Relaxed structures from a DFT study of interstitial H near the interface of amorphous HfO2 on amorphous InGa3Zn2O8

They can include metastable forms and reference structures, such as a clean host or a free molecule. Learned potentials proposed many of the starting structures, and made any amorphous part.

A periodic cell (Ga30HHf40In10O160Zn20, charge +1), relaxed in HSE06:
261
Lattice="11 0 0 0 11 0 0 0 25.96" pbc="T T T"
O 6.268 8.403 0.007
Ga 0.853 4.858 0.177
O 0.621 1.344 0.392
Ga 1.792 9.37 0.565
O 4.499 5.755 0.73
O 4.29 10.991 0.666
O 10.265 5.857 0.941
O 0.475 8.104 0.852
O 3.427 8.466 0.91
Zn 4.758 1.897 0.985
In 9.74 2.439 1.101
O 7.706 9.966 1.3
Zn 7.284 0.849 1.706
O 1.812 5.519 1.665
O 7.17 5.855 1.706
Zn 7.061 7.97 1.776
In 9.772 9.804 1.836
O 1.03 10.379 1.959
Ga 1.392 1.295 2.137
O 6.208 2.622 2.145
Zn 5.689 4.581 2.07
Ga 4.486 9.777 2.096
O 3.14 2.029 2.177
Ga 0.498 6.781 2.266
O 0.582 3.029 2.396
In 3.454 6.765 2.443
O 8.996 7.784 2.358
O 9.334 0.859 2.477
Ga 8.884 5.625 2.53
O 8.905 3.736 2.551
Zn 2.598 3.844 2.694
O 5.204 8.078 2.86
O 5.768 0.05 2.989
O 1.713 7.856 3.146
O 4.208 4.9 3.364
O 10.582 5.8 3.548
O 3.336 10.178 3.483
Zn 7.54 2.896 3.607
Zn 4.055 1.025 3.689
Ga 1.508 9.664 3.729
Ga 0.133 4.07 3.88
O 10.266 9.638 3.993
O 1.153 0.76 4.085
O 8.175 6.044 4.304
In 10.063 0.784 4.503
In 9.013 7.957 4.498
Ga 6.722 10.645 4.481
O 1.868 4.261 4.575
Ga 5.42 7.867 4.708
O 7.062 8.88 4.701
O 3.468 6.884 4.862
O 8.005 0.945 4.961
O 10.223 2.954 5.028
O 6.619 3.559 5.112
Ga 3.44 5.038 5.149
O 3.693 2.006 5.247
Ga 7.206 5.197 5.564
O 1.585 9.294 5.582
O 5.885 6.439 5.729
O 5.844 0.229 5.995
In 1.901 1.327 5.977
Ga 2.726 8.005 6.084
Zn 5.07 2.92 6.168
O 4.531 8.683 6.335
O 9.681 7.9 6.464
O 10.772 0.333 6.566
Zn 10.965 9.328 6.641
Ga 7.418 1.106 6.767
Ga 10.402 3.383 6.793
O 4.057 4.539 6.839
Ga 4.69 10.371 7.097
O 2.999 0.067 7.346
O 1.027 2.666 7.306
O 10.488 5.129 7.284
O 7.911 5.185 7.295
Zn 5.616 7.235 7.418
O 6.296 2.321 7.593
O 9.053 2.319 7.583
Ga 9.106 6.596 7.623
O 2.011 7.36 7.646
O 8.257 10.759 7.804
Ga 9.874 0.632 8.193
Zn 0.916 5.832 8.219
O 7.367 7.624 8.254
O 0.362 9.786 8.642
O 5.733 10.331 8.614
In 7.67 3.61 8.695
Ga 4.183 4.67 8.766
Ga 7.45 9.389 8.848
Ga 2.134 10.363 8.815
O 4.525 6.672 8.929
Zn 1.759 2.639 9.006
Zn 5.423 1.63 9.215
O 3.749 2.873 9.157
O 10.177 6.878 9.226
Ga 2.8 7.391 9.364
O 3.41 9.179 9.4
O 5.98 4.646 9.574
O 2.353 5.439 9.552
O 1.921 0.76 9.948
O 9.867 0.98 10.027
Ga 10.715 8.658 9.997
O 7.142 2.079 10.127
O 8.936 9.301 10.122
In 6.318 6.643 10.184
Ga 4.858 9.908 10.414
O 8.864 4.152 10.459
O 6.408 8.822 10.507
O 1.357 7.817 10.574
Ga 9.544 5.858 10.7
O 4.792 0.687 10.759
O 1.144 3.128 10.764
Ga 8.28 0.946 11.017
Zn 0.446 0.402 11.097
In 3.262 1.977 11.208
O 8.118 6.838 11.195
Ga 1.846 4.809 11.355
Zn 7.272 3.492 11.603
O 3.538 4.022 11.655
O 10.993 5.314 11.686
Ga 7.951 8.827 11.675
O 0.087 9.563 11.835
In 10.313 3.122 12.048
O 5.156 6.71 11.997
H 4.34 8.29 12.1
O 4.225 9.256 12.095
O 7.663 10.688 12.208
O 8.388 2.092 12.512
Ga 4.69 5.038 12.542
Ga 1.176 8.016 12.465
O 0.035 1.263 12.794
O 2.167 6.296 12.794
O 2.887 0.914 12.945
O 6.226 4.156 12.982
O 1.304 3.671 13.351
O 10.693 7.38 13.422
O 7.822 8.255 13.396
Zn 6.139 7.514 13.488
Zn 10.427 10.407 13.462
Zn 3.473 10.158 13.606
O 9.732 4.192 13.807
Hf 0.304 5.478 13.865
O 2.16 8.6 14.022
Hf 7.448 0.796 14.103
Hf 1.596 1.883 14.118
O 4.317 5.239 14.391
Zn 9.131 7.524 14.638
O 5.761 2.014 14.719
Hf 3.199 6.922 14.721
O 8.976 10.689 14.724
O 4.986 7.929 14.914
O 0.591 10.806 15.042
Hf 5.747 3.995 15.069
O 8.501 2.132 15.343
O 6.158 10.605 15.264
O 1.695 5.681 15.368
O 3.062 2.413 15.501
O 3.357 10.534 15.502
O 7.332 5.058 15.575
O 10.113 5.936 15.606
O 0.436 2.189 15.765
Hf 9.143 4.09 15.805
Hf 9.975 0.854 16.115
Hf 4.621 0.97 16.12
O 7.984 7.914 16.158
Hf 1.601 9.46 16.166
Hf 6.193 8.881 16.47
O 2.755 7.704 16.585
O 0.009 8.104 16.686
O 5.422 3.949 17.043
O 10.967 4.115 17.052
Hf 0.688 6.186 17.087
Hf 1.848 2.987 17.155
O 5.5 7.184 17.537
O 10.136 10.383 17.499
O 5.956 1.2 17.617
O 8.453 4.28 17.707
Hf 6.859 5.614 17.825
Hf 9.152 8.501 17.763
O 9.54 1.833 17.883
O 3.512 1.876 17.89
O 4.955 9.708 17.931
O 7.502 9.697 17.915
O 2.173 10.121 17.878
O 2.182 4.834 18.005
Hf 3.7 8.072 18.451
O 1.065 1.785 18.555
O 8.246 6.849 18.685
Hf 5.283 2.832 18.815
Hf 10.07 3.647 18.906
O 10.759 5.765 18.907
O 1.671 7.516 18.975
Hf 6.418 10.948 19.24
Hf 10.085 0.422 19.258
Hf 2.682 0.509 19.327
O 6.097 4.75 19.434
O 10.148 8.433 19.55
O 3.845 6.44 19.666
O 6.921 2.088 19.806
Hf 1.785 5.627 19.924
O 4.634 0.936 19.991
O 3.267 9.415 20.087
O 8.375 10.805 20.118
O 0.791 10.779 20.162
O 0.737 3.905 20.318
O 8.865 4.521 20.265
O 4.2 3.443 20.441
O 9.892 2.08 20.452
Hf 9.465 6.5 20.453
Hf 0.976 8.771 20.519
O 6.148 9.76 20.938
O 2.367 1.611 21.132
Hf 4.734 5.327 21.196
Hf 7.591 3.279 21.288
O 0.418 6.792 21.264
O 8.067 7.694 21.324
Hf 0.568 2.3 21.541
O 2.66 5.602 21.745
Hf 8.112 9.635 21.812
Hf 4.375 9.058 21.874
O 10.281 9.481 21.933
Hf 4.209 2.017 22.014
O 6.63 4.92 21.989
O 5.289 7.192 22.008
O 2.287 8.441 22.143
O 6.221 2.161 22.509
O 9.131 5.724 22.477
O 4.229 10.973 22.53
O 8.694 2.821 22.921
O 4.231 3.978 22.904
Hf 7.231 6.694 22.948
O 0.476 3.478 23.135
Hf 1.63 6.773 23.079
O 0.431 0.943 23.237
O 7.175 8.727 23.473
O 8.674 10.756 23.49
Hf 10.666 10.158 23.744
Hf 9.659 4.373 23.857
O 3.164 1.719 24.027
O 0.343 8.215 23.976
O 4.264 8.933 24.015
Hf 7.095 2.223 24.412
O 3.096 6.366 24.407
O 0.302 5.798 24.506
O 5.78 5.98 24.467
Hf 3.924 10.869 24.566
O 6.078 0.326 24.697
Hf 1.266 2.183 24.678
O 8.457 6.641 24.732
Hf 4.132 4.495 24.786
O 8.017 3.966 25.019
O 1.922 10.312 24.974
Hf 7.494 9.954 25.137
O 5.414 3.022 25.408
Hf 10.187 7.367 25.391
Hf 4.621 7.468 25.359
O 10.662 3.503 25.531
O 2.319 3.832 25.471
O 9.597 9.421 25.495
Zn 7.211 5.514 25.798
O 8.207 1.333 25.896

A periodic cell (Ga30HHf40In10O160Zn20, charge -1), relaxed in HSE06:
261
Lattice="11 0 0 0 11 0 0 0 25.96" pbc="T T T"
O 6.244 8.403 0.014
Ga 0.844 4.852 0.17
O 0.6 1.337 0.409
Ga 1.77 9.367 0.567
O 4.476 5.755 0.739
O 4.249 10.991 0.655
O 0.497 8.066 0.833
O 10.245 5.855 0.936
O 3.405 8.466 0.913
Zn 4.719 1.893 0.983
In 9.737 2.438 1.123
O 7.703 9.969 1.29
Zn 7.266 0.858 1.693
O 1.798 5.513 1.659
O 7.158 5.866 1.699
Zn 7.045 7.98 1.782
In 9.743 9.839 1.863
Zn 5.653 4.597 2.027
O 0.975 10.369 1.953
O 6.188 2.637 2.103
Ga 4.446 9.777 2.088
Ga 1.364 1.29 2.165
O 3.111 2.014 2.174
Ga 0.496 6.782 2.265
O 0.55 3.029 2.405
O 8.986 7.797 2.364
O 9.254 0.899 2.55
O 8.907 3.774 2.535
Ga 8.881 5.666 2.527
In 3.432 6.747 2.469
Zn 2.572 3.827 2.696
O 5.175 8.08 2.847
O 5.747 0.052 2.928
O 1.692 7.87 3.157
O 4.198 4.849 3.341
Zn 7.487 3.009 3.531
O 10.577 5.81 3.543
O 3.288 10.205 3.46
Zn 4.045 1.021 3.725
Ga 1.45 9.688 3.74
Ga 0.096 4.072 3.893
O 10.252 9.661 3.995
O 1.1 0.776 4.088
O 8.182 6.057 4.306
Ga 6.668 10.617 4.434
In 9.004 7.98 4.517
In 9.993 0.804 4.601
O 1.839 4.275 4.555
Ga 5.402 7.834 4.694
O 7.028 8.855 4.671
O 3.474 6.813 4.795
O 10.197 2.98 5.074
O 6.623 3.576 5.073
Ga 3.456 4.949 5.145
O 7.971 0.714 5.171
O 3.658 2.15 5.177
Ga 7.235 5.19 5.578
O 1.556 9.283 5.571
O 5.898 6.421 5.711
O 5.573 0.197 5.813
In 1.891 1.422 5.963
Ga 2.678 7.944 5.975
Zn 5.132 2.863 6.166
O 4.48 8.623 6.285
O 9.656 7.97 6.477
O 10.84 0.421 6.612
Zn 10.971 9.385 6.703
Ga 10.46 3.467 6.835
O 4.113 4.5 6.824
Ga 7.126 0.667 6.916
Ga 4.553 10.291 7.081
O 10.528 5.246 7.199
O 2.938 0.144 7.327
O 1.143 2.83 7.281
O 7.934 5.194 7.301
Zn 5.673 7.238 7.39
O 2.012 7.291 7.526
O 6.376 2.236 7.556
Ga 9.132 6.621 7.62
O 9.289 2.474 7.84
O 8.418 10.717 7.891
O 5.978 10.502 8.247
Ga 9.93 0.737 8.265
Zn 0.924 5.816 8.273
O 7.371 7.644 8.288
In 7.69 3.577 8.704
O 0.372 9.81 8.661
Ga 4.178 4.645 8.761
Ga 2.125 10.437 8.842
O 4.561 6.68 8.861
Ga 7.477 9.397 8.909
Zn 1.727 2.667 9.038
O 3.782 2.824 9.132
O 3.548 9.251 9.103
Zn 5.489 1.522 9.178
O 10.161 6.9 9.232
Ga 2.868 7.418 9.178
O 5.985 4.646 9.53
O 2.408 5.422 9.491
O 1.893 0.796 10.023
Ga 10.748 8.668 10.036
O 9.951 0.937 10.137
O 7.158 2.047 10.154
In 6.269 6.655 10.194
O 8.928 9.27 10.209
O 1.47 7.832 10.335
O 8.842 4.185 10.506
O 6.277 8.925 10.48
Ga 4.595 9.779 10.642
O 4.764 0.573 10.651
O 1.102 3.27 10.733
Ga 9.492 5.905 10.702
Ga 8.341 0.942 11.049
In 3.376 2.04 11.127
O 8.056 6.871 11.2
Zn 0.487 0.36 11.328
Ga 1.858 4.896 11.397
O 3.585 4.121 11.592
Zn 7.303 3.472 11.656
O 10.972 5.495 11.678
Ga 7.874 8.814 11.717
O 0.252 9.451 11.834
O 5.081 6.823 11.933
O 3.307 9.341 11.874
In 10.356 3.174 12.049
Ga 1.825 8.287 12.167
O 7.707 10.689 12.225
O 8.461 2.094 12.529
Ga 4.741 5.147 12.511
O 2.138 6.474 12.727
O 0.271 1.454 12.879
O 3.147 1.209 12.984
O 6.183 4.127 12.978
H 5.344 9.955 13.047
O 1.378 3.972 13.281
Zn 5.602 8.263 13.258
O 7.507 8.257 13.399
Zn 3.74 10.37 13.527
O 10.326 7.558 13.582
Zn 10.446 9.493 13.738
O 9.765 4.293 13.771
Hf 0.202 5.753 13.805
Hf 1.797 2.213 14.017
Hf 7.539 0.716 14.109
O 2.152 8.555 14.169
O 4.276 5.25 14.337
Zn 8.659 7.267 14.572
O 5.892 1.994 14.736
O 8.996 10.564 14.728
Hf 3.201 6.923 14.758
O 4.948 7.935 15.038
Hf 5.64 3.958 15.054
O 0.474 10.496 15.066
O 8.691 2.063 15.277
O 1.624 5.735 15.298
O 6.231 10.606 15.397
O 3.356 10.658 15.449
O 3.313 2.656 15.496
O 7.301 4.973 15.547
O 0.76 1.962 15.738
O 10.062 5.909 15.674
Hf 9.14 4.059 15.761
Hf 10.111 0.747 16.019
Hf 4.715 0.979 16.115
Hf 1.715 9.404 16.119
O 7.918 7.753 16.257
Hf 6.197 8.833 16.505
O 2.769 7.601 16.666
O 0.064 8.06 16.768
O 0.009 3.991 16.976
Hf 0.676 6.134 17.044
O 5.464 3.943 17.074
Hf 1.946 2.949 17.153
O 10.102 10.334 17.495
O 6.025 1.187 17.65
O 5.503 7.149 17.619
O 8.49 4.238 17.689
O 9.653 1.783 17.829
Hf 6.879 5.589 17.802
Hf 9.201 8.431 17.752
O 3.577 1.811 17.862
O 2.285 10.05 17.885
O 2.188 4.811 17.991
O 7.536 9.625 17.953
O 4.992 9.683 17.982
Hf 3.709 8.053 18.481
O 1.161 1.768 18.584
O 8.273 6.785 18.722
Hf 5.334 2.808 18.822
Hf 10.11 3.593 18.856
O 10.783 5.71 18.888
O 1.696 7.511 19.061
Hf 10.097 0.381 19.222
Hf 6.446 10.895 19.228
Hf 2.718 0.46 19.305
O 6.148 4.718 19.451
O 10.144 8.386 19.57
O 3.849 6.381 19.666
O 6.956 2.072 19.831
Hf 1.797 5.603 19.913
O 4.663 0.92 20.004
O 3.31 9.394 20.135
O 0.808 10.734 20.127
O 8.393 10.785 20.127
O 0.767 3.872 20.321
O 8.918 4.465 20.266
O 9.93 2.039 20.422
O 4.209 3.419 20.428
Hf 9.469 6.453 20.443
Hf 0.97 8.745 20.543
O 6.168 9.731 20.949
O 2.388 1.55 21.151
Hf 4.739 5.299 21.185
Hf 7.607 3.281 21.281
O 0.407 6.747 21.284
O 8.096 7.666 21.352
Hf 0.594 2.266 21.514
O 2.665 5.58 21.748
Hf 8.125 9.614 21.807
Hf 4.398 9.041 21.887
O 10.295 9.472 21.942
Hf 4.226 1.984 21.992
O 6.628 4.906 22.002
O 5.291 7.167 22.007
O 2.286 8.418 22.165
O 6.228 2.15 22.523
O 9.11 5.682 22.501
O 4.265 10.957 22.547
O 8.704 2.776 22.916
O 4.227 3.948 22.897
Hf 7.223 6.68 22.954
O 0.49 3.442 23.127
Hf 1.624 6.747 23.07
O 0.428 0.925 23.241
O 7.131 8.728 23.458
O 8.676 10.725 23.5
Hf 9.679 4.319 23.833
Hf 10.674 10.142 23.755
O 3.157 1.697 24.038
O 0.336 8.196 23.977
O 4.24 8.915 24.032
Hf 7.09 2.22 24.415
O 3.087 6.345 24.412
O 0.285 5.78 24.501
O 5.765 5.967 24.479
Hf 3.914 10.854 24.57
O 6.085 0.317 24.724
Hf 1.261 2.158 24.683
O 8.417 6.717 24.747
Hf 4.122 4.481 24.767
O 8.011 3.982 24.985
O 1.894 10.31 24.973
Hf 7.489 9.925 25.125
O 5.404 3.017 25.405
Hf 10.179 7.36 25.391
Hf 4.6 7.452 25.374
O 10.658 3.49 25.534
O 2.311 3.818 25.468
O 9.606 9.422 25.514
Zn 7.226 5.524 25.792
O 8.217 1.359 25.91

A periodic cell (Ga30HHf40In10O160Zn20, charge -1), relaxed in HSE06:
261
Lattice="11 0 0 0 11 0 0 0 25.96" pbc="T T T"
O 6.244 8.397 0.014
Ga 0.843 4.846 0.167
O 0.601 1.328 0.404
Ga 1.776 9.361 0.564
O 4.481 5.75 0.733
O 4.251 10.98 0.655
O 0.489 8.072 0.84
O 10.253 5.851 0.935
O 3.408 8.455 0.908
Zn 4.723 1.883 0.976
In 9.743 2.42 1.12
O 7.714 9.953 1.294
Zn 7.274 0.843 1.695
O 1.804 5.505 1.653
O 7.165 5.858 1.701
Zn 7.054 7.971 1.78
In 9.756 9.824 1.861
Zn 5.657 4.589 2.012
O 0.994 10.364 1.954
O 6.191 2.629 2.098
Ga 4.456 9.763 2.082
Ga 1.375 1.278 2.161
O 3.121 2.004 2.171
Ga 0.508 6.776 2.263
O 0.562 3.014 2.401
O 8.995 7.784 2.365
O 8.924 3.769 2.526
Ga 8.895 5.662 2.521
In 3.442 6.736 2.461
O 9.265 0.884 2.554
Zn 2.579 3.818 2.687
O 5.185 8.065 2.842
O 5.765 0.038 2.924
O 1.71 7.856 3.154
O 4.208 4.84 3.333
Zn 7.494 3.02 3.508
O 10.593 5.8 3.54
O 3.307 10.188 3.46
Zn 4.058 1.006 3.715
Ga 1.467 9.672 3.742
Ga 0.109 4.061 3.886
O 10.28 9.641 3.988
O 1.122 0.759 4.093
O 8.206 6.045 4.306
Ga 6.693 10.595 4.425
O 1.853 4.266 4.546
In 9.028 7.968 4.518
In 10.021 0.784 4.603
Ga 5.418 7.805 4.683
O 7.043 8.831 4.669
O 3.496 6.8 4.803
O 10.218 2.962 5.069
O 6.656 3.559 5.071
Ga 3.471 4.931 5.135
O 8.013 0.651 5.192
O 3.674 2.124 5.175
Ga 7.268 5.174 5.58
O 1.586 9.265 5.575
O 5.927 6.401 5.71
O 5.6 0.196 5.794
In 1.92 1.382 5.975
Ga 2.708 7.929 5.992
Zn 5.163 2.83 6.143
O 4.512 8.608 6.286
O 9.693 7.957 6.477
O 10.884 0.394 6.625
Zn 0.018 9.358 6.733
Ga 10.506 3.455 6.822
O 4.136 4.467 6.804
Ga 7.163 0.616 6.925
Ga 4.603 10.282 7.057
O 10.594 5.235 7.175
O 2.989 0.109 7.343
O 1.179 2.806 7.278
O 7.993 5.17 7.293
Zn 5.732 7.26 7.371
O 6.409 2.199 7.536
Ga 9.207 6.59 7.611
O 2.055 7.301 7.561
O 9.333 2.461 7.828
O 8.473 10.692 7.912
O 6.037 10.441 8.217
Ga 9.973 0.732 8.264
Zn 0.967 5.807 8.286
O 7.433 7.602 8.295
In 7.731 3.543 8.681
Ga 4.205 4.628 8.726
O 0.451 9.765 8.68
O 4.618 6.652 8.818
Ga 7.571 9.354 8.919
Ga 2.181 10.424 8.865
Zn 1.717 2.684 9.056
O 3.791 2.818 9.125
Zn 5.507 1.527 9.151
O 10.253 6.869 9.23
Ga 2.938 7.383 9.207
O 3.59 9.233 9.194
O 6.013 4.586 9.499
O 2.453 5.42 9.504
O 1.909 0.801 10.024
O 9.986 0.917 10.125
O 7.188 2.009 10.119
In 6.341 6.589 10.134
Ga 10.86 8.652 10.091
O 9.027 9.18 10.216
O 1.614 7.876 10.418
O 8.85 4.188 10.501
O 6.358 8.898 10.471
O 4.764 0.548 10.594
Ga 4.703 9.755 10.636
O 0.996 3.325 10.69
Ga 9.523 5.905 10.69
Ga 8.381 0.929 11.044
In 3.398 2.008 11.105
O 8.076 6.837 11.223
Zn 0.504 0.391 11.346
Ga 1.821 4.884 11.423
Zn 7.277 3.447 11.616
O 3.513 4.041 11.629
O 10.995 5.588 11.693
Ga 7.921 8.768 11.721
O 5.061 6.671 11.784
O 0.401 9.479 11.869
In 10.3 3.189 12.058
O 3.761 9.16 12.144
Ga 1.997 8.331 12.238
O 7.875 10.618 12.195
O 8.405 2.088 12.513
Ga 4.699 5.06 12.494
O 2.193 6.471 12.758
O 3.002 1.182 12.92
O 0.185 1.47 12.883
O 6.157 4.072 12.955
Zn 5.467 8.008 13.139
H 5.609 10.941 13.096
O 1.304 3.989 13.271
O 7.319 8.274 13.366
O 10.183 7.591 13.544
Zn 4.047 10.623 13.542
O 9.719 4.348 13.748
Zn 10.443 9.517 13.723
Hf 0.151 5.809 13.81
Hf 1.722 2.225 14.011
Hf 7.411 0.649 14.07
O 2.062 8.513 14.191
O 4.298 5.266 14.33
Zn 8.539 7.313 14.532
O 8.925 10.557 14.712
O 5.84 2.014 14.798
Hf 3.165 6.902 14.774
O 4.882 8.005 14.96
Hf 5.678 3.98 15.051
O 0.432 10.525 15.072
O 8.616 2.085 15.256
O 1.588 5.719 15.301
O 3.37 10.666 15.413
O 3.208 2.628 15.498
O 7.309 5.016 15.522
O 6.211 10.622 15.489
O 0.655 2 15.717
O 10.052 5.927 15.673
Hf 9.135 4.057 15.751
Hf 10.017 0.76 15.992
Hf 1.712 9.441 16.081
Hf 4.675 1.012 16.16
O 7.875 7.764 16.247
Hf 6.153 8.839 16.503
O 2.729 7.609 16.666
O 0.04 8.089 16.762
O 10.975 4.01 16.988
Hf 0.651 6.163 17.045
Hf 1.882 2.953 17.145
O 5.45 3.945 17.058
O 10.025 10.354 17.487
O 5.446 7.141 17.572
O 5.995 1.2 17.683
O 8.453 4.253 17.668
Hf 9.173 8.444 17.741
O 9.604 1.806 17.819
Hf 6.855 5.61 17.793
O 3.54 1.843 17.88
O 2.269 10.078 17.863
O 2.161 4.813 17.991
O 7.487 9.607 17.967
O 4.958 9.679 18
Hf 3.67 8.062 18.476
O 1.107 1.753 18.576
O 8.24 6.798 18.715
Hf 5.309 2.83 18.829
Hf 10.063 3.607 18.85
O 10.753 5.721 18.884
O 1.661 7.517 19.054
Hf 10.077 0.406 19.203
Hf 6.421 10.894 19.235
Hf 2.687 0.465 19.309
O 6.096 4.754 19.432
O 10.117 8.39 19.561
O 3.822 6.405 19.673
O 6.927 2.095 19.848
Hf 1.769 5.605 19.906
O 4.634 0.926 20.015
O 3.268 9.406 20.133
O 0.778 10.738 20.123
O 8.375 10.793 20.123
O 8.87 4.481 20.247
O 0.732 3.878 20.313
O 9.886 2.055 20.424
O 4.184 3.428 20.431
Hf 9.447 6.46 20.433
Hf 0.941 8.749 20.542
O 6.149 9.734 20.96
O 2.359 1.565 21.151
Hf 4.723 5.306 21.176
Hf 7.607 3.274 21.299
O 0.384 6.75 21.282
O 8.076 7.668 21.347
Hf 0.562 2.276 21.511
O 2.642 5.573 21.741
Hf 8.112 9.616 21.803
Hf 4.371 9.04 21.88
O 10.281 9.464 21.943
Hf 4.209 1.984 21.986
O 6.613 4.904 21.99
O 5.277 7.17 22.01
O 2.27 8.414 22.162
O 6.214 2.151 22.534
O 9.094 5.668 22.488
O 4.24 10.955 22.544
O 8.698 2.771 22.935
O 4.215 3.951 22.894
Hf 7.214 6.674 22.947
O 0.471 3.445 23.127
Hf 1.613 6.742 23.064
O 0.415 0.923 23.239
O 7.142 8.717 23.467
O 8.667 10.727 23.496
Hf 9.663 4.329 23.847
Hf 10.664 10.139 23.752
O 3.149 1.696 24.038
O 0.33 8.193 23.977
O 4.238 8.915 24.026
Hf 7.084 2.211 24.418
O 3.082 6.343 24.406
O 0.281 5.777 24.5
O 5.764 5.963 24.474
Hf 3.908 10.853 24.566
O 6.079 0.31 24.724
Hf 1.252 2.156 24.676
O 8.429 6.684 24.738
Hf 4.115 4.476 24.761
O 8.001 3.97 25
O 1.895 10.302 24.97
Hf 7.488 9.922 25.127
O 5.396 3.012 25.405
Hf 4.6 7.449 25.363
Hf 10.178 7.357 25.392
O 10.654 3.486 25.536
O 2.306 3.814 25.462
O 9.601 9.416 25.508
Zn 7.217 5.52 25.792
O 8.215 1.342 25.913
